Relaxed surfaces of Ca2Ni3O8 (C2/m)

Miller indices refer to the conventional cell with roughly a = 10.9 Å, b = 5.8 Å, c = 4.9 Å, beta = 109.5°. A slab's termination, or an adsorbate's site, needn't be the most stable one. Unless it was free, the lattice is the bulk crystal's, which may come from another functional.

A (100) slab (4 Ca, 6 Ni and 16 O atoms), relaxed in r2SCAN+U:
26
Lattice="4.8753 0 0 0 5.7277 0 0 0 24.7532" pbc="T T F"
Ca 3.069 0 7.874
O 0.187 0 8.693
O 2.202 1.623 8.817
O 4.689 2.864 8.828
O 2.202 4.105 8.817
Ni 0.666 1.434 9.785
Ni 3.102 2.864 9.82
Ni 0.666 4.294 9.785
O 1.236 0 10.814
O 3.994 1.566 10.807
O 1.46 2.864 10.782
O 3.994 4.161 10.807
Ca 3.078 0 12.113
Ca 4.872 2.864 12.64
O 3.956 1.297 13.946
O 1.839 2.864 13.939
O 3.956 4.43 13.946
O 1.615 0 13.971
Ni 4.848 0 14.933
Ni 2.409 1.43 14.968
Ni 2.409 4.297 14.968
O 3.261 0 15.925
O 0.873 1.241 15.936
O 0.873 4.486 15.936
O 2.888 2.864 16.06
Ca 0.006 2.864 16.879

A (110) slab (6 Ca, 9 Ni and 24 O atoms), relaxed in r2SCAN+U:
39
Lattice="4.8753 0 0 -1.8004 5.8854 0 0 0 29.0198" pbc="T T F"
O 1.124 3.501 7.724
O 3.947 0.108 7.854
Ca 3.14 2.389 8.013
Ni 0.682 5.033 8.407
O -0.944 4.313 8.915
O 1.621 0.797 9.021
Ni 3.078 5.858 9.482
O 3.963 1.505 10.048
O 1.471 5.043 10.037
Ni 2.434 0.72 10.764
Ca -0.021 3.35 10.881
O -0.903 5.629 11.113
O 1.892 2.318 11.497
O 3.004 0.505 12.505
O -0.896 3.058 12.903
Ca 3.069 5.273 13.124
Ni 2.438 2.09 13.243
O 0.897 1.28 13.881
O 1.607 3.637 14.041
Ni 0 2.787 14.51
O 3.268 1.937 14.979
O -0.897 4.294 15.139
Ni 2.438 3.484 15.777
Ca 1.807 0.301 15.896
O 0.896 2.516 16.117
O 1.871 5.069 16.514
O 2.983 3.256 17.523
O -0.898 5.83 17.907
Ca 0.021 2.224 18.139
Ni 2.442 4.854 18.256
O 3.404 0.531 18.983
O 0.912 4.069 18.972
Ni -0.003 5.601 19.538
O 3.254 4.778 19.999
O 0.944 1.262 20.105
Ni 4.193 0.541 20.612
Ca 1.735 3.185 21.007
O 0.929 5.467 21.166
O 3.751 2.073 21.296

A (111) slab (8 Ca, 12 Ni and 32 O atoms), relaxed in r2SCAN+U:
52
Lattice="6.1546 0 0 -1.2391 7.4188 0 0 0 27.5589" pbc="T T F"
O 3.427 5.77 7.727
O 4.623 1.078 8.353
O 1.111 7.031 8.502
Ni 3.154 4.249 8.556
Ca 0.838 1.144 8.688
O 4.743 3.56 8.83
O 2.557 2.625 9.128
Ni 2.855 6.893 9.06
Ca -0.052 5.307 9.388
O 2.268 5.222 9.711
Ni 4.206 2.117 9.812
O 4.559 6.789 9.838
O 3.763 0.491 10.633
O -0.251 1.873 10.662
O 3.838 3.036 11.419
Ni 5.486 0.186 11.454
O -0.104 4.586 11.522
Ca 2.271 4.576 11.905
O -0.215 7.153 12.036
Ni 5.53 2.915 12.192
O 3.869 6.08 12.41
Ca 2.623 1.243 12.545
O 5.003 1.272 12.885
O 1.077 2.806 12.945
Ni -0.592 5.635 12.983
O 5.176 3.908 13.741
O 1.13 5.348 13.817
Ni 0.744 3.621 14.576
O -0.925 6.45 14.614
O 2.543 0.565 14.674
Ca 4.922 0.594 15.014
O 2.437 3.176 15.149
Ni 0.776 6.341 15.367
O 0.366 2.102 15.523
Ca 4.035 4.68 15.653
O 0.256 4.67 16.037
Ni 2.059 1.651 16.105
O 2.468 6.22 16.14
O 3.782 1.347 16.926
O 0.402 7.383 16.897
O 1.747 2.467 17.721
Ni 2.1 7.139 17.747
O 4.038 4.034 17.848
Ca 0.204 3.949 18.171
O 3.749 6.631 18.431
Ni 3.451 2.362 18.498
O 1.564 5.696 18.729
Ca 0.553 0.693 18.87
Ni 3.152 5.007 19.003
O 5.195 2.225 19.056
O 2.923 0.759 19.206
O 2.88 3.486 19.832

A (113) slab (16 Ca, 24 Ni and 64 O atoms), relaxed in r2SCAN+U:
104
Lattice="6.1546 0 0 -0.4148 16.6093 0 0 0 26.1355" pbc="T T F"
O 1.762 14.16 7.712
O 0.914 8.235 7.901
Ca 0.775 12.149 7.943
O 0.046 4.75 8.045
O 2.167 5.723 8.041
Ni 0.57 6.482 8.077
O 3.017 12.026 8.089
O 3.999 15.531 8.169
Ni 3.425 13.754 8.272
Ca 0.222 15.55 8.417
Ni 1.624 4.073 8.577
O 1.252 2.282 8.67
O 5.233 13.372 8.717
O 4.694 9.113 8.986
Ca 3.458 7.223 9.146
O 3.327 3.519 9.211
Ni 2.831 1.717 9.404
O 5.809 7.018 9.491
Ni 0.251 8.792 9.526
O 0.727 10.584 9.518
O 4.489 1.054 9.617
O 1.952 16.583 9.569
Ca 3.172 10.517 9.746
Ni 3.652 15.936 9.927
O 3.295 14.068 10.036
O 1.948 8.435 10.239
O 1.225 4.38 10.303
O 5.399 15.381 10.53
Ca 6.08 2.287 10.595
Ni 5.05 13.482 10.574
O 3.407 5.787 10.949
O 4.718 11.7 10.887
O 0.604 12.853 10.861
O 2.328 2.227 11.04
Ni 2.91 3.993 10.981
Ca 5.759 5.656 11.301
Ni 0.26 11.071 11.256
O -0.112 9.199 11.375
O 4.588 3.605 11.635
O 3.364 16.087 11.763
O 1.987 10.517 11.935
Ni 1.602 8.634 12.026
Ca 2.136 14.023 12.068
O 1.218 6.852 12.317
O 4.583 13.913 12.324
O 6.019 0.89 12.362
O 3.293 7.984 12.416
Ni 5.077 15.712 12.375
Ca 2.229 0.74 12.749
Ni 2.9 6.227 12.693
O 2.51 4.345 12.772
O 0.612 15.309 13.05
O -0.051 11.276 13.086
Ni 4.231 3.749 13.443
O 4.621 5.631 13.363
Ca 4.902 9.236 13.387
O 3.837 1.992 13.719
O 5.913 3.123 13.819
O 1.112 9.085 13.774
Ni 1.639 10.872 13.761
O 2.133 12.672 13.812
Ni 5.529 1.341 14.11
Ca 4.58 12.562 14.068
O 4.729 16.067 14.201
O 3.352 10.498 14.372
O 2.543 6.37 14.501
O 1.088 0.776 14.761
Ca 1.371 4.319 14.835
Ni 0.302 15.514 14.88
O 4.802 7.749 15.096
O 3.724 4.188 15.187
Ni 4.221 5.983 15.155
O 1.997 14.885 15.248
O -0.042 13.732 15.275
Ca 1.051 7.688 15.541
O 1.317 11.204 15.605
Ni 1.666 13.103 15.562
O 5.905 5.595 15.833
O 5.183 1.54 15.897
O 3.421 12.516 16.099
Ni 3.064 10.649 16.208
Ca 3.544 16.068 16.39
O 2.642 8.921 16.519
Ni 0.725 1.184 16.609
O 1.321 2.958 16.644
O 4.764 10.002 16.566
O -0.165 16.001 16.618
Ni 4.299 8.258 16.731
O 3.804 6.456 16.924
Ca 3.673 2.753 16.99
O 2.437 0.863 17.149
O 1.483 13.212 17.418
O 5.878 7.693 17.466
Ni 5.507 5.903 17.559
Ca 0.34 11.035 17.718
Ni 3.291 12.831 17.863
O 2.717 11.053 17.967
O 3.699 14.559 18.047
Ni 0.406 3.493 18.058
O 4.963 4.253 18.095
O 0.93 5.225 18.09
O 0.062 1.74 18.234
Ca -0.214 14.436 18.193
O 4.954 12.425 18.424

A (101) slab (12 Ca, 18 Ni and 48 O atoms), relaxed in r2SCAN+U:
78
Lattice="5.7277 0 0 0 13.3262 0 0 0 25.2552" pbc="T T F"
Ca 0 6.203 7.643
O 0 10.859 7.616
O 1.196 1.707 7.917
O 4.532 1.707 7.917
O 0 8.529 7.908
O 2.864 8.574 7.862
O 2.864 11.001 7.915
O 1.305 4.391 8.02
O 4.423 4.391 8.02
Ni 1.418 9.744 7.959
Ni 4.31 9.744 7.959
Ni 0 3.022 8.096
Ca 0 13.102 8.23
Ca 2.864 1.39 9.309
O 2.864 5.803 9.622
Ni 1.462 4.658 9.839
Ni 4.266 4.658 9.839
O 1.58 9.93 9.755
O 4.148 9.93 9.755
Ni 2.864 11.304 9.778
O 1.587 12.639 9.805
O 4.14 12.639 9.805
O 0 3.411 9.856
O 0 5.956 9.853
O 2.864 3.509 10.126
Ca 2.864 7.939 10.196
Ca 0 9.523 11.318
O 0 0.676 11.416
O 2.864 11.569 11.627
Ni 1.412 12.849 11.646
Ni 4.315 12.849 11.646
O 2.864 0.789 11.674
O 1.262 4.88 11.686
O 4.466 4.88 11.686
Ni 0 6.228 11.723
O 1.29 7.585 11.767
O 4.438 7.585 11.767
O 0 11.692 11.866
Ca 0 2.848 12.123
Ca 2.864 4.443 13.132
O 2.864 8.925 13.389
Ni 2.864 1.062 13.532
O 1.574 13.032 13.488
O 4.154 13.032 13.488
O 1.602 2.411 13.569
O 4.126 2.411 13.569
O 0 6.502 13.581
Ni 1.451 7.768 13.61
Ni 4.276 7.768 13.61
O 0 9.048 13.628
O 2.864 6.615 13.84
Ca 2.864 11.094 13.937
O 0 3.781 15.129
Ca 0 12.678 15.059
O 2.864 1.335 15.402
Ni 1.402 2.632 15.416
Ni 4.326 2.632 15.416
O 2.864 3.88 15.4
O 1.276 7.978 15.45
O 4.451 7.978 15.45
Ni 0 9.313 15.477
O 1.284 10.687 15.5
O 4.444 10.687 15.5
O 0 1.488 15.633
Ca 0 5.9 15.946
Ca 2.864 7.515 17.026
O 1.559 2.899 17.235
O 4.168 2.899 17.235
Ni 2.864 4.269 17.16
O 1.668 5.583 17.338
O 4.06 5.583 17.338
O 0 9.616 17.34
Ni 1.446 10.873 17.296
Ni 4.282 10.873 17.296
O 2.864 12.088 17.347
O 0 12.042 17.393
Ca 2.864 1.088 17.613
O 2.864 9.757 17.64

A (112) slab (12 Ca, 18 Ni and 48 O atoms), relaxed in r2SCAN+U:
78
Lattice="6.1546 0 0 2.2504 11.8216 0 0 0 26.9542" pbc="T T F"
O 5.761 10.815 7.247
O 5.681 2.836 8.006
Ni 5.351 9.471 8.122
Ca 4.638 0.805 8.309
O 1.77 4.247 8.339
O 4.836 7.694 8.418
Ni 1.167 2.489 8.65
Ca 4.136 4.261 8.583
O 0.725 0.757 8.676
O 6.916 8.96 8.873
O 2.997 2.148 9.17
Ni 6.378 7.178 9.246
O 1.882 6.536 9.524
O 5.887 5.48 9.588
O 4.707 9.895 9.754
Ni 1.423 4.861 10.03
Ca 3.479 7.895 10.343
O 6.876 11.403 10.288
O 1.048 3.024 10.365
Ca 3.118 11.402 10.502
Ni 6.418 9.636 10.554
O 3.161 4.383 10.709
O 5.851 7.871 10.814
Ni 2.798 2.515 10.981
O 1.953 9.347 11.214
O 4.496 1.952 11.402
O 2.459 0.788 11.53
O 1.124 5.247 11.841
Ni 4.158 0.243 11.966
O 3.357 6.732 12.287
O 6.038 10.203 12.274
Ca 6.063 3.242 12.397
Ni 2.83 4.944 12.491
O 2.328 3.167 12.671
Ca 5.747 6.617 12.674
O 8.142 11.577 12.692
Ni 7.757 9.709 13.002
O 4.528 4.634 13.201
O 7.348 7.985 13.5
O 3.272 9.093 13.454
O 3.842 0.623 13.754
Ni 2.863 7.368 13.952
O 6.041 2.09 14.283
O 2.478 5.501 14.263
Ca 4.873 10.461 14.28
Ni 5.54 0.313 14.463
Ca 2.306 2.014 14.558
O 4.582 6.874 14.68
O 7.263 10.346 14.667
Ni 4.211 5.013 14.988
O 1.091 0.009 15.113
O 5.91 4.468 15.424
O 3.874 3.304 15.552
O 2.513 7.731 15.741
Ni 5.572 2.741 15.973
O 4.769 9.207 16.141
O 5.208 0.873 16.245
Ni 4.202 7.442 16.401
Ca 1.348 5.676 16.452
O 1.167 2.232 16.589
Ca 7.141 9.182 16.611
O 3.744 5.675 16.666
Ni 0.792 0.395 16.925
O 5.913 7.182 17.201
O 2.584 10.542 17.43
O 4.733 11.598 17.367
Ni 4.242 9.899 17.708
O 5.373 3.108 17.785
O 3.704 8.118 18.081
Ni 1.048 2.767 18.304
O 1.49 4.499 18.278
Ca 4.233 0.995 18.371
O 5.784 9.384 18.536
O 0.445 1.009 18.615
Ca 3.732 4.451 18.645
Ni 5.269 7.607 18.832
O 2.689 2.42 18.949
O 4.859 6.263 19.707

A (331) slab (14 Ca, 21 Ni and 56 O atoms), relaxed in r2SCAN+U:
91
Lattice="6.1546 0 0 1.6132 15.6243 0 0 0 26.5305" pbc="T T F"
O 7.277 12.314 7.529
Ca 3.637 12.484 7.79
O 5.248 14.103 7.919
O 1.225 9.421 8.006
O 5.107 10.935 8.258
Ni 6.819 13.756 8.576
Ni 6.853 11.002 8.785
O 0.977 1.052 8.976
Ca 3.402 1.09 9.138
O 2.489 13.832 9.288
O 5.062 2.772 9.43
Ni 1.023 8.344 9.386
O 2.431 11.204 9.486
O 6.619 15.236 9.65
Ca 3.974 9.681 9.749
O 2.619 7.826 9.902
O 6.569 12.528 9.879
Ni 0.517 2.472 10.043
O 6.315 9.713 10.066
Ni 2.189 15.37 10.274
O 2.532 5.311 10.411
Ca 4.848 5.327 10.535
O 6.614 7.02 10.525
O 2.355 2.546 10.737
Ni 2.153 12.564 10.695
O 3.923 15.564 10.92
O 6.49 3.959 11.103
O 0.279 1.241 11.344
Ca 5.412 13.999 11.304
Ni 2.129 6.837 11.356
O 3.842 12.347 11.419
O 1.697 14.126 11.581
Ni 2.058 4.098 11.735
O 3.958 9.778 11.996
Ni 2.014 1.296 12.151
O 3.839 6.941 12.23
O 1.773 11.525 12.17
O 3.781 4.312 12.41
Ca 6.347 9.926 12.358
O 1.758 8.294 12.498
Ca 5.261 2.723 12.758
O 1.734 5.629 12.753
O 3.686 1.089 12.882
Ni 3.455 11.324 12.907
O 1.549 2.849 13.032
Ni 3.454 8.5 13.265
O 5.359 14.15 13.498
O 1.609 0.286 13.649
Ni 3.453 5.675 13.623
O 5.174 11.371 13.777
Ca 1.647 14.276 13.773
O 5.15 8.705 14.033
O 3.128 12.687 14.12
Ca 6.715 7.073 14.172
O 3.069 10.058 14.301
Ni 3.281 0.079 14.379
O 5.135 5.474 14.36
O 2.95 7.222 14.534
Ni 4.85 12.902 14.795
O 5.212 2.873 14.949
O 3.066 4.652 15.111
O 5.016 0.134 15.187
Ca 1.497 3 15.226
Ni 4.779 10.162 15.175
O 6.573 13.041 15.428
O 2.985 1.436 15.611
Ni 4.755 4.436 15.835
O 4.553 14.454 15.793
O 6.449 9.979 16.006
Ca 2.06 11.672 15.995
O 4.376 11.688 16.119
Ni 4.719 1.629 16.256
O 6.748 7.286 16.464
Ni 6.391 14.528 16.488
O 4.289 9.173 16.629
O 6.494 4.471 16.652
Ca 2.934 7.318 16.781
O 0.289 1.763 16.881
O 4.477 5.796 17.045
Ni 5.886 8.655 17.145
O 1.847 14.227 17.1
O 4.419 3.167 17.242
Ca 1.893 0.285 17.392
O 4.318 0.323 17.554
Ni 6.21 5.997 17.746
Ni 6.244 3.243 17.954
O 1.802 6.064 18.273
O 5.683 7.578 18.524
O 1.66 2.897 18.612
Ca 3.271 4.516 18.741
O 5.785 4.686 19.002

A (421) slab (14 Ca, 21 Ni and 56 O atoms), relaxed in r2SCAN+U:
91
Lattice="8.8996 0 0 -3.4287 9.8969 0 0 0 25.6797" pbc="T T F"
O -1.286 9.252 7.291
O 5.638 6.527 7.846
O 1.524 0.416 7.95
Ca 0.459 2.831 8.01
Ni -0.072 8.193 8.026
O 4 3.21 8.149
Ca 5.116 8.63 8.096
O -0.103 4.901 8.207
Ni -1.769 5.658 8.219
O 7.357 1.981 8.252
Ni 5.674 2.797 8.309
O 1.447 7.16 8.326
O 2.969 9.509 8.406
O 6.249 4.318 9.041
O -0.926 6.991 9.106
Ca 4.184 5.387 9.283
O 0.497 9.265 9.319
Ca 3.142 1.507 9.569
Ni 0.669 5.916 9.566
Ni 2.135 8.365 9.598
Ni 6.921 0.858 9.667
O 5.388 1.783 9.708
O 2.072 4.784 9.782
O 3.778 7.563 9.842
O 1.04 2.435 10.045
O 5.149 9.87 10.005
O 1.212 7.229 10.763
O 2.796 9.513 10.913
O 7.513 1.991 11.021
O 0.083 4.856 10.984
Ca -0.914 8.298 11.117
Ni 1.571 3.76 11.223
Ni 0.275 1.238 11.254
Ca 6.85 4.123 11.26
Ni 4.419 8.599 11.25
O 1.96 0.515 11.457
O 5.89 7.524 11.457
O 3.227 2.817 11.577
O 4.731 5.159 11.594
O 8.359 0.05 12.426
O 0.896 2.489 12.509
O 2.236 4.802 12.599
O 3.823 7.553 12.627
Ca 6.159 1.094 12.763
Ni 3.915 4.011 12.84
Ni 5.281 6.455 12.818
Ni 2.548 1.567 12.861
Ca 1.67 6.928 12.917
O 4.006 0.47 13.053
O 5.593 3.221 13.08
O 6.933 5.534 13.17
O -0.53 7.973 13.253
O 3.098 2.864 14.086
O 4.602 5.205 14.103
O 1.939 0.499 14.223
O 5.869 7.508 14.223
Ca 0.979 3.899 14.419
Ni -1.345 6.785 14.425
Ni -0.019 9.321 14.43
Ni 6.258 4.263 14.457
Ca 5.314 9.621 14.562
O 7.746 3.167 14.696
O 0.316 6.032 14.659
O 1.604 8.406 14.767
O 6.617 0.794 14.916
O 6.789 5.587 15.635
O -0.749 8.05 15.675
O 4.051 0.46 15.837
O 5.757 3.239 15.897
O 2.441 6.24 15.971
Ni 0.908 7.165 16.013
Ni 7.16 2.107 16.113
Ca 4.687 6.516 16.111
Ni 2.265 9.555 16.082
Ca 3.645 2.635 16.397
O 3.903 8.654 16.36
O -0.144 1.031 16.574
O 1.58 3.705 16.639
O 1.431 8.41 17.274
O 6.382 0.863 17.353
Ni 2.155 5.226 17.371
O 0.472 6.042 17.428
Ni 0.699 2.364 17.461
O -0.967 3.121 17.473
O 3.829 4.813 17.531
Ca -0.716 9.29 17.584
Ca -1.529 5.192 17.67
O -2.594 7.607 17.73
Ni 4.473 9.726 17.654
O 2.191 1.495 17.833
O 5.686 8.667 18.388

A (221) slab (10 Ca, 15 Ni and 40 O atoms), relaxed in r2SCAN+U:
65
Lattice="6.1546 0 0 0.1871 11.3068 0 0 0 25.6998" pbc="T T F"
O 4.443 2.823 7.643
O 4.717 11.183 7.729
Ca 0.817 2.953 7.928
O 2.27 1.352 8.18
O 2.416 4.57 8.324
Ni 4.016 1.346 8.708
Ni 4.008 4.106 8.888
Ni 4.523 9.945 8.965
O 5.75 1.445 9.425
O 6.116 9.368 9.426
Ca 1.329 11.219 9.502
O 5.835 4.056 9.603
O 6.02 6.814 9.619
Ca 2.181 6.81 9.713
O 3.666 11.217 9.817
O 3.952 8.498 9.936
O 3.738 2.709 9.995
O 3.83 5.413 10.157
Ni 5.62 8.207 10.745
Ni 5.475 2.624 10.817
Ni 5.546 5.455 10.791
O 1.006 2.312 11.503
O 1.115 5.575 11.476
Ca 2.587 3.953 11.61
O 1.174 8.192 11.625
O 1.297 11.012 11.744
O 5.026 4.048 11.91
O 5.224 6.839 11.986
O 5.082 1.401 12.135
O 5.248 9.497 12.066
Ca 3.68 11.116 12.119
Ni 0.606 1.116 12.849
Ni 0.789 9.596 12.85
Ni 0.785 6.77 12.851
O 2.463 6.485 13.565
Ca 4.052 8.077 13.581
O 2.484 9.695 13.634
O 2.321 1.047 13.714
O 2.519 3.837 13.79
O 0.281 8.181 13.955
Ca 4.958 3.933 14.09
O 0.404 11 14.075
O 0.276 2.311 14.224
O 0.385 5.573 14.197
Ni 1.999 2.431 14.909
Ni 2.07 5.262 14.883
Ni 2.113 10.986 14.955
O 3.716 2.473 15.543
O 3.808 5.177 15.705
O 3.78 10.695 15.764
O 4.067 7.975 15.883
Ca 5.364 1.076 15.987
O 1.525 1.072 16.081
O 1.71 3.83 16.096
Ca 0.249 7.974 16.198
O 1.795 6.44 16.275
O 1.617 9.825 16.274
Ni 3.209 9.248 16.734
Ni 3.537 3.78 16.812
Ni 3.529 6.539 16.991
O 5.13 3.316 17.376
O 5.276 6.534 17.52
Ca 0.574 4.933 17.772
O 3.016 8.01 17.971
O 3.103 5.063 18.057
